Relaxed surfaces of NbV3O10 (I4/mmm)

Miller indices refer to the conventional cell with roughly a = 19.6 Å, c = 3.6 Å. A slab's termination, or an adsorbate's site, needn't be the most stable one. Unless it was free, the lattice is the bulk crystal's, which may come from another functional.

A (110) slab (4 Nb, 40 O and 12 V atoms), relaxed in r2SCAN+rVV10 with the first 26 atoms held:
56
Lattice="3.6261 0 0 1.813 13.7457 0 0 0 26.8288" pbc="T T F"
O 3.626 2.213 11.201
O 1.813 11.533 11.201
O 1.813 0 11.461
Nb 1.813 1.887 11.528
O 1.813 3.992 11.519
O 3.626 6.024 11.479
O 1.813 7.721 11.479
O 3.626 9.753 11.519
Nb 3.626 11.859 11.528
V 1.813 5.617 11.628
V 3.626 8.129 11.628
O 1.813 1.953 13.414
O 1.813 5.767 13.414
O 3.626 7.978 13.414
O 3.626 11.792 13.414
V 1.813 5.617 15.2
V 3.626 8.129 15.2
Nb 1.813 1.887 15.301
O 1.813 3.992 15.309
O 3.626 9.753 15.309
Nb 3.626 11.859 15.301
O 1.813 0 15.368
O 3.626 6.024 15.35
O 1.813 7.721 15.35
O 3.626 2.213 15.627
O 1.813 11.533 15.627
O 3.626 1.963 7.322
O 1.813 11.783 7.322
O 1.813 0 7.399
O 1.813 3.959 7.554
O 3.626 6.07 7.551
O 1.813 7.675 7.551
O 3.626 9.787 7.554
V 1.813 1.784 7.743
V 3.626 11.962 7.743
V 1.813 5.579 7.97
V 3.626 8.167 7.97
O 1.813 1.797 9.362
O 3.626 11.949 9.362
O 1.813 5.674 9.609
O 3.626 8.072 9.609
O 1.813 5.674 17.22
O 3.626 8.072 17.22
O 1.813 1.797 17.466
O 3.626 11.949 17.466
V 1.813 5.579 18.859
V 3.626 8.167 18.859
V 1.813 1.784 19.086
V 3.626 11.962 19.086
O 1.813 3.959 19.275
O 3.626 6.07 19.278
O 1.813 7.675 19.278
O 3.626 9.787 19.275
O 1.813 0 19.429
O 3.626 1.963 19.507
O 1.813 11.783 19.507
